Relaxed surfaces of BaLa2Hf6N9 (C2/m)

Miller indices refer to the conventional cell with roughly a = 17.2 Å, b = 3.3 Å, c = 10.4 Å, beta = 123.3°. A slab's termination, or an adsorbate's site, needn't be the most stable one. Unless it was free, the lattice is the bulk crystal's, which may come from another functional.

A (001) slab with Ba2 beyond the crystal's formula (6 Ba, 24 Hf, 8 La and 36 N atoms), relaxed in r2SCAN:
74
Lattice="6.5767 0 0 -1.6442 8.5529 0 0 0 33.3084" pbc="T T F"
Ba 0.051 2 7.741
Ba 3.348 0.209 7.835
La 3.312 5.338 8.134
La -0.061 5.717 8.143
N 1.663 6.64 9.741
N 4.922 6.582 9.83
N 1.648 0.979 9.868
N 4.942 0.969 9.861
N -0.011 3.789 9.886
N 3.293 3.851 9.943
Hf 3.305 7.595 10.849
Hf 3.289 1.928 10.855
Hf 1.616 4.736 10.927
Hf -0.011 7.617 10.867
Hf 0.007 1.889 10.977
Hf 4.961 4.707 10.953
N -0.001 0.004 12.272
N 3.292 0.005 12.258
N 1.647 2.828 12.292
N 4.932 2.829 12.295
N 0.005 5.72 12.281
N 3.284 5.729 12.29
Hf 3.285 3.806 13.633
Hf 1.646 6.667 13.625
Hf 4.932 6.666 13.618
Hf 1.65 0.964 13.661
Hf 4.93 0.96 13.66
Hf 0.003 3.806 13.655
N 3.29 1.903 14.749
N 1.648 4.735 14.654
N 4.931 4.73 14.658
N 0.003 7.628 14.691
N 3.288 7.627 14.693
N 0.001 1.902 14.751
La 4.933 2.839 16.649
La 0 0.014 16.66
La 3.29 0.015 16.652
La 1.642 2.838 16.656
Ba -0.001 5.703 16.655
Ba 3.289 5.703 16.653
N 1.642 0.95 18.56
N 4.931 0.951 18.558
N 0.001 3.779 18.615
N 3.285 3.778 18.618
N 1.641 6.671 18.655
N 4.934 6.675 18.65
Hf 0.003 1.893 19.648
Hf 3.282 1.889 19.647
Hf 1.642 4.739 19.684
Hf 4.933 4.74 19.691
Hf 0.003 7.599 19.675
Hf 3.285 7.6 19.653
N 0 0.024 21.013
N 3.285 0.025 21.017
N 4.933 2.849 21.037
N 0.005 5.677 21.019
N 3.283 5.686 21.027
N 1.641 2.847 21.05
Hf 4.925 0.964 22.332
Hf 3.299 3.789 22.442
Hf 1.672 6.669 22.381
Hf 4.904 6.699 22.356
Hf 1.643 0.925 22.454
Hf -0.017 3.81 22.46
N -0.009 1.883 23.447
N 3.284 1.873 23.44
N -0.004 7.555 23.365
N 3.299 7.617 23.422
N 4.943 4.823 23.479
N 1.626 4.766 23.568
La 3.349 5.689 25.165
La -0.024 6.068 25.174
Ba 1.585 2.644 25.474
Ba 4.881 0.853 25.567

A (001) slab (4 Ba, 24 Hf, 8 La and 36 N atoms), relaxed in r2SCAN:
72
Lattice="6.5767 0 0 -1.6442 8.5529 0 0 0 33.3084" pbc="T T F"
Ba 3.41 8.278 7.714
La -0.008 5.833 8.228
La 1.869 2.761 8.254
N 0.095 3.842 9.729
N 1.599 6.658 9.828
N 4.973 6.674 9.8
N 1.675 1.049 9.892
N 3.237 3.734 9.894
N 4.952 0.912 9.962
Hf -0.022 1.939 10.888
Hf 4.924 4.707 10.863
Hf 3.322 7.548 10.947
Hf 0.002 7.714 10.915
Hf 3.371 1.856 10.959
Hf 1.68 4.784 10.954
N 1.632 2.858 12.304
N 4.946 2.851 12.283
N -0.006 5.709 12.267
N 3.292 5.712 12.271
N -1.631 8.537 12.283
N 1.638 8.548 12.293
Hf 0.006 3.803 13.633
Hf 3.296 3.804 13.623
Hf 4.943 6.648 13.619
Hf 1.642 6.66 13.64
Hf 1.644 0.971 13.676
Hf 4.942 0.961 13.66
N 1.646 4.732 14.665
N 4.939 4.735 14.654
N 0.005 7.626 14.706
N 3.297 7.625 14.705
N 0.004 1.91 14.763
N 3.293 1.903 14.771
La 1.646 2.84 16.639
La 4.932 2.84 16.644
La 0 0.013 16.665
La 3.287 0.013 16.669
Ba 0 5.703 16.653
Ba 3.288 5.703 16.656
N 1.64 0.95 18.537
N 4.929 0.943 18.545
N -0.008 3.781 18.603
N 3.283 3.78 18.603
N 1.642 6.673 18.644
N 4.926 6.671 18.655
Hf -0.009 1.892 19.648
Hf 3.288 1.882 19.632
Hf 1.646 4.746 19.669
Hf 4.922 4.757 19.689
Hf -0.007 7.602 19.686
Hf 3.282 7.603 19.676
N 6.563 0.002 21.026
N 1.651 2.858 21.016
N 4.92 2.869 21.026
N -0.004 5.694 21.037
N 3.295 5.697 21.042
N 1.656 8.548 21.004
Hf 1.561 0.997 22.349
Hf 4.955 0.914 22.42
Hf 3.286 3.691 22.394
Hf -0.034 3.857 22.362
Hf 1.609 6.622 22.355
Hf 4.941 6.699 22.446
N -0.019 1.941 23.346
N 3.258 1.804 23.417
N 0.052 7.672 23.415
N 1.689 4.748 23.48
N 4.892 4.732 23.509
N 3.193 7.563 23.579
La 3.063 0.092 25.054
La 3.297 5.573 25.08
Ba -0.122 3.128 25.594

A (001) slab (4 Ba, 24 Hf, 8 La and 36 N atoms), relaxed in r2SCAN:
72
Lattice="6.5767 0 0 -1.6442 8.5529 0 0 0 33.3084" pbc="T T F"
Ba 3.289 0.603 7.821
La 0.002 5.436 8.195
La 3.29 5.467 8.203
N 1.642 6.643 9.748
N 4.937 6.562 9.799
N 1.698 0.937 9.907
N 4.88 0.935 9.907
N -0.001 3.844 9.937
N 3.291 3.84 9.956
Hf 0.003 1.864 10.732
Hf 3.287 1.929 10.927
Hf -0.004 7.595 10.86
Hf 3.293 7.603 10.861
Hf 1.643 4.712 10.977
Hf 4.935 4.705 10.995
N -0.001 0.005 12.246
N 1.641 2.828 12.288
N 4.935 2.825 12.291
N 0.002 5.726 12.294
N 3.287 5.725 12.295
N 1.647 8.54 12.281
Hf 1.64 0.961 13.638
Hf 4.938 0.959 13.639
Hf 0.004 3.788 13.644
Hf 1.644 6.666 13.635
Hf 4.934 6.658 13.635
Hf 3.286 3.802 13.676
N 0.001 1.891 14.745
N 3.289 1.891 14.744
N 1.643 4.723 14.661
N 4.934 4.726 14.662
N -0.003 7.632 14.69
N 3.293 7.631 14.692
La 1.646 2.84 16.648
Ba 0 5.701 16.65
La 0.002 0.01 16.658
La 3.287 0.013 16.661
La 4.93 2.842 16.65
Ba 3.288 5.704 16.659
N 1.644 0.961 18.564
N 4.932 0.961 18.563
N -0.004 3.775 18.616
N 3.292 3.774 18.618
N 1.645 6.683 18.647
N 4.931 6.68 18.646
Hf 0.002 7.604 19.633
Hf -0.005 1.894 19.67
Hf 3.293 1.892 19.671
Hf 1.644 4.739 19.673
Hf 4.931 4.748 19.674
Hf 3.285 7.618 19.665
N -0.003 0.028 21.018
N 3.291 0.025 21.02
N 1.642 2.866 21.027
N 0.001 5.681 21.013
N 3.286 5.68 21.014
N 4.933 2.848 21.063
Hf 1.645 6.694 22.331
Hf 4.93 6.701 22.314
Hf 1.646 0.924 22.381
Hf -0.005 3.803 22.447
Hf 3.292 3.811 22.449
Hf 4.929 0.989 22.576
N 0.053 1.918 23.401
N 3.235 1.916 23.401
N -0.002 7.566 23.352
N 3.29 7.562 23.372
N 4.928 4.844 23.51
N 1.647 4.763 23.56
La -0.002 5.939 25.105
La 3.286 5.97 25.113
Ba 1.644 2.249 25.488

A (001) slab with BaHf6N9 beyond the crystal's formula (4 Ba, 24 Hf, 6 La and 36 N atoms), relaxed in r2SCAN:
70
Lattice="6.5767 0 0 1.6442 8.5529 0 0 0 33.2911" pbc="T T F"
Ba 6.064 0.271 7.891
La 3.329 5.543 8.28
N 3.245 7.491 9.766
N 6.563 1.848 9.901
N 1.74 4.792 9.853
N 4.852 4.802 9.854
N 3.294 1.877 10.007
N 6.605 7.649 9.961
Hf 6.588 3.794 10.724
Hf 1.657 0.924 10.805
Hf 4.904 0.969 10.941
Hf 3.283 3.71 10.946
Hf 1.615 6.663 10.941
Hf 4.983 6.685 10.913
N 1.613 2.854 12.239
N 6.573 5.692 12.238
N 4.96 2.872 12.256
N 3.293 5.722 12.307
N 1.668 8.533 12.3
N 4.913 8.521 12.293
Hf 3.277 1.88 13.645
Hf 6.587 1.909 13.598
Hf 1.64 4.757 13.618
Hf 4.931 4.756 13.612
Hf 3.288 7.588 13.667
Hf 6.574 7.594 13.687
N 3.285 3.813 14.638
N 6.578 3.819 14.635
N 1.645 0.939 14.695
N 4.931 0.934 14.694
N 1.641 6.638 14.753
N 4.937 6.638 14.754
Ba 1.644 2.85 16.646
Ba 4.933 2.85 16.646
La 3.289 5.71 16.647
La 6.576 5.71 16.644
La 1.644 8.543 16.644
La 4.933 8.543 16.647
N 3.292 7.615 18.538
N 6.572 7.615 18.537
N 1.643 4.761 18.596
N 4.934 4.766 18.597
N 3.287 1.881 18.656
N 6.58 1.887 18.653
Hf 6.588 3.82 19.646
Hf 1.644 6.665 19.624
Hf 4.935 6.659 19.604
Hf 1.648 0.943 19.673
Hf 4.934 0.944 19.679
Hf 3.278 3.791 19.693
N 4.905 2.828 21.035
N 3.264 5.72 20.991
N 6.596 5.732 20.998
N 1.64 8.531 20.984
N 3.293 0.008 21.053
N 1.675 2.846 21.052
Hf 6.582 1.99 22.345
Hf 4.961 4.731 22.35
Hf 3.318 7.59 22.35
Hf 6.526 7.568 22.378
Hf 1.631 4.776 22.486
Hf 3.277 1.906 22.567
N 6.571 3.823 23.284
N 4.904 6.604 23.33
N 1.548 0.908 23.438
N 5.013 0.898 23.437
N 3.302 3.852 23.39
N 1.688 6.762 23.525
La 6.536 0.157 25.011
Ba 3.801 5.429 25.4

A (001) slab with Ba3Hf6N9 beyond the crystal's formula (6 Ba, 24 Hf, 6 La and 36 N atoms), relaxed in r2SCAN:
72
Lattice="6.5767 0 0 -1.6442 8.5529 0 0 0 33.2911" pbc="T T F"
Ba 1.64 8.267 7.925
Ba 4.962 8.346 7.94
La 4.935 3.236 8.23
N 4.931 1.022 9.708
N 1.649 0.883 9.841
N -0.082 3.785 9.865
N 3.371 3.786 9.863
N 1.651 6.691 9.953
N 4.933 6.704 9.978
Hf 1.649 4.746 10.731
Hf 0.023 1.89 10.904
Hf 3.269 1.882 10.895
Hf 0.01 7.591 10.943
Hf 3.285 7.614 10.931
Hf 4.929 4.865 10.968
N 1.644 2.857 12.229
N -0.003 0.037 12.303
N 3.293 0.033 12.295
N 4.936 2.826 12.282
N 0.012 5.688 12.271
N 3.276 5.697 12.265
Hf 0.002 3.795 13.609
Hf 3.286 3.794 13.602
Hf 1.652 6.647 13.616
Hf 1.645 0.959 13.663
Hf 4.934 0.972 13.67
Hf 4.928 6.68 13.661
N 1.646 4.728 14.638
N 4.932 4.73 14.639
N 0.005 1.921 14.748
N 3.285 1.922 14.746
N 0.002 7.625 14.706
N 3.286 7.621 14.704
La -0.002 0.013 16.647
La 3.29 0.012 16.642
La 1.643 2.841 16.649
La 4.934 2.84 16.644
Ba 0.001 5.704 16.643
Ba 3.287 5.702 16.648
N 1.648 0.931 18.545
N 4.927 0.932 18.543
N 0.002 3.785 18.587
N 3.286 3.781 18.585
N 1.643 6.678 18.653
N 4.933 6.675 18.652
Hf -0.001 1.881 19.621
Hf 3.288 1.894 19.628
Hf 4.937 4.725 19.63
Hf 1.637 4.759 19.675
Hf 0.002 7.611 19.689
Hf 3.286 7.611 19.682
N -0.003 0.026 21.009
N 1.64 2.819 20.996
N 4.936 2.816 20.988
N 0.013 5.709 21.026
N 3.276 5.717 21.02
N 1.644 8.549 21.062
Hf 3.278 3.815 22.348
Hf 4.937 6.541 22.323
Hf 1.664 0.971 22.397
Hf 4.909 0.963 22.387
Hf 0.004 3.792 22.36
Hf 1.639 6.66 22.56
N 1.638 4.714 23.338
N 4.932 4.702 23.313
N 3.283 1.97 23.45
N -0.083 7.62 23.428
N 3.37 7.621 23.427
N 0.001 1.831 23.583
La 4.93 8.17 25.062
Ba 1.648 3.138 25.366
Ba 4.903 3.06 25.351

A (001) slab with La2 beyond the crystal's formula (4 Ba, 24 Hf, 10 La and 36 N atoms), relaxed in r2SCAN:
74
Lattice="6.5767 0 0 -1.6442 8.5529 0 0 0 33.3084" pbc="T T F"
Ba 3.276 7.684 7.676
La 4.885 2.898 8.144
La 1.663 2.545 8.153
La 0.011 5.869 8.197
N 0.032 3.818 9.734
N 3.272 3.723 9.822
N 1.617 6.667 9.825
N 4.958 6.686 9.831
N 4.919 0.939 9.872
N 1.652 1.004 9.942
Hf -0.03 1.915 10.918
Hf 1.669 4.737 10.874
Hf 4.91 4.75 10.875
Hf -0.006 7.689 10.912
Hf 3.322 1.856 10.958
Hf 3.304 7.602 10.955
N 4.935 2.845 12.286
N 1.64 2.857 12.296
N 0.001 5.708 12.26
N 3.286 5.72 12.262
N 4.932 8.543 12.296
N 1.646 8.551 12.298
Hf 0.002 3.803 13.634
Hf 3.286 3.803 13.614
Hf 1.642 6.652 13.628
Hf 4.938 6.652 13.627
Hf 1.64 0.964 13.669
Hf 4.936 0.958 13.672
N 1.643 4.735 14.647
N 4.933 4.736 14.64
N 0.001 7.621 14.698
N 3.289 7.62 14.697
N 0 1.915 14.758
N 3.289 1.911 14.763
La 1.644 2.841 16.642
La 4.931 2.841 16.642
La 0.002 0.012 16.666
La 3.289 0.012 16.667
Ba 0.002 5.703 16.653
Ba 3.286 5.703 16.655
N 1.644 0.941 18.546
N 4.933 0.937 18.551
N -0.001 3.786 18.612
N 3.287 3.785 18.611
N 1.645 6.67 18.662
N 4.932 6.669 18.668
Hf -0.004 1.895 19.636
Hf 3.293 1.889 19.639
Hf 1.646 4.754 19.681
Hf 4.927 4.754 19.681
Hf 0.002 7.603 19.694
Hf 3.286 7.603 19.675
N 6.574 0.008 21.022
N 1.643 2.855 21.011
N 4.933 2.862 21.012
N 0.002 5.686 21.047
N 3.287 5.698 21.048
N 1.648 8.549 21.013
Hf 4.963 0.938 22.391
Hf 1.61 0.997 22.351
Hf 3.294 3.717 22.396
Hf -0.015 3.804 22.354
Hf 1.619 6.669 22.434
Hf 4.955 6.656 22.434
N 3.28 1.849 23.366
N 0.014 1.914 23.437
N 1.671 4.739 23.483
N 4.907 4.719 23.477
N 0.016 7.683 23.486
N 3.256 7.588 23.574
La 3.277 5.536 25.111
La 3.27 0.308 25.155
La -1.596 8.508 25.165
Ba 0.012 3.722 25.633

A (001) slab with Ba2Hf12N18 beyond the crystal's formula (4 Ba, 24 Hf, 4 La and 36 N atoms), relaxed in r2SCAN:
68
Lattice="6.5767 0 0 -1.6442 8.5529 0 0 0 33.2911" pbc="T T F"
Ba 0.004 0.023 8.046
N 1.583 0.918 9.906
N 4.995 0.917 9.903
N 3.298 3.794 9.944
N 4.933 6.754 9.905
N -0.008 3.804 9.97
N 1.645 6.683 9.99
Hf 3.291 1.9 10.705
Hf 1.65 4.757 10.729
Hf 4.929 4.783 10.707
Hf -0.002 1.963 10.877
Hf 0.036 7.593 10.879
Hf 3.255 7.594 10.877
N 3.29 0.012 12.302
N 1.649 2.826 12.269
N 4.929 2.829 12.269
N -0.013 5.732 12.298
N 3.303 5.723 12.288
N -0.001 0.011 12.358
Hf 1.643 0.961 13.649
Hf 4.934 0.959 13.649
Hf -0.005 3.82 13.594
Hf 3.294 3.798 13.562
Hf 1.643 6.653 13.626
Hf 4.934 6.663 13.61
N 1.646 4.73 14.614
N 4.931 4.723 14.623
N 0.001 1.922 14.724
N 3.288 1.921 14.721
N 0.008 7.624 14.689
N 3.281 7.624 14.688
La 1.644 2.828 16.624
La 4.932 2.827 16.622
Ba 3.287 5.702 16.64
La 0 0.025 16.669
La 3.289 0.025 16.667
Ba 0.001 5.704 16.651
N 1.644 0.932 18.571
N 4.932 0.931 18.567
N 0.007 3.782 18.603
N 3.28 3.781 18.602
N 1.642 6.676 18.678
N 4.934 6.683 18.668
Hf -0.002 1.894 19.642
Hf 3.289 1.891 19.642
Hf 4.931 4.743 19.681
Hf 1.645 4.753 19.665
Hf -0.005 7.608 19.729
Hf 3.293 7.586 19.697
N 4.933 2.842 20.933
N 0.003 0.023 21.022
N 3.284 0.027 21.022
N 1.643 2.841 20.989
N -0.015 5.683 21.003
N 3.302 5.673 20.993
Hf 4.934 0.89 22.414
Hf 0.034 3.812 22.414
Hf 3.253 3.813 22.412
Hf 1.642 0.953 22.586
Hf 1.638 6.648 22.563
Hf 4.936 6.623 22.584
N 1.643 4.722 23.301
N -0.01 7.612 23.347
N 3.296 7.602 23.321
N -0.063 1.936 23.388
N 3.349 1.935 23.386
N 4.932 4.652 23.386
Ba 4.929 2.829 25.245

A (001) slab with Ba2Hf6N9 beyond the crystal's formula (3 Ba, 12 Hf, 2 La and 18 N atoms), relaxed in r2SCAN:
35
Lattice="3.2884 0 0 -1.6442 8.5529 0 0 0 33.2911" pbc="T T F"
Ba 1.644 8.461 8.008
N 1.644 0.89 9.834
N 1.644 6.743 9.936
N 0 3.799 9.956
Hf 1.644 4.776 10.718
Hf 0 1.951 10.832
Hf 0 7.595 10.958
N 0 0.011 12.32
N 1.644 2.822 12.251
N 0 5.723 12.279
Hf 0 3.803 13.571
Hf 1.644 6.649 13.647
Hf 1.644 0.958 13.665
N 1.644 4.721 14.62
N 0 1.919 14.723
N 0 7.622 14.7
La 1.644 2.834 16.622
Ba 0 5.703 16.646
La 0 0.019 16.669
N 1.644 0.933 18.568
N 0 3.784 18.591
N 1.644 6.685 18.671
Hf 0 1.895 19.626
Hf 1.644 4.757 19.644
Hf 0 7.603 19.72
N 0 0.031 21.04
N 1.644 2.841 20.971
N 0 5.683 21.012
Hf 0 3.811 22.333
Hf 1.644 0.902 22.459
Hf 1.644 6.629 22.573
N 0 7.607 23.335
N 1.644 4.663 23.355
N 0 1.963 23.457
Ba 1.644 2.945 25.283
